Relaxed structures: Pca21 ZrO2(100) on Fm-3m SrO(100)

1 cell of ZrO2(100) on 2 of SrO(100), with [001] along [001]; the film is strained by +1.7% and +1.2% in the plane and −0.9% along its normal. The learned potential PET-MAD placed the film on the substrate, for up to three pairs of terminations. DFT then relaxed up to 6 Å on each side of the interface, with the rest of the substrate held and the rest of the film rigid, and the same atoms of each slab alone.

The strained slab of Pca21 ZrO2(100) alone (28 O and 14 Zr atoms), relaxed in r2SCAN+rVV10:
42
Lattice="3.6408 3.6408 0 -3.6408 3.6408 0 0 0 32" pbc="T T F"
O -0.201 1.614 7.125
O -0.266 5.121 7.318
Zr 1.683 5.205 8.057
Zr -2.063 5.208 8.198
O -2.372 3.323 8.895
O 1.566 3.463 9.127
O -0.28 1.638 9.694
O -0.645 5.106 10.015
Zr 3.402 3.438 10.628
Zr -0.178 3.338 10.898
O -2.143 2.825 11.502
O 1.724 3.278 11.895
O -0.091 1.439 12.237
O -0.345 4.585 12.683
Zr 1.679 5.165 13.229
Zr 1.561 1.64 13.544
O -2.659 3.259 14.09
O 1.476 3.521 14.596
O -0.346 1.701 14.789
O -0.838 5.079 15.296
Zr 3.383 3.459 15.841
Zr -0.142 3.345 16.158
O -2.165 2.766 16.704
O 1.742 3.266 17.209
O -0.077 1.445 17.402
O -0.345 4.585 17.909
Zr 1.679 5.165 18.455
Zr 1.561 1.64 18.77
O -2.659 3.259 19.316
O 1.478 3.508 19.759
O -0.335 1.687 20.101
O -0.773 5.1 20.493
Zr 3.372 3.425 21.098
Zr -0.167 3.364 21.372
O -2.142 2.975 21.992
O 1.673 3.321 22.301
O -0.147 1.526 22.866
O -0.282 4.876 23.102
Zr 1.602 5.187 23.799
Zr 1.596 1.643 23.937
O -2.121 3.343 24.696
O 1.644 3.403 24.876
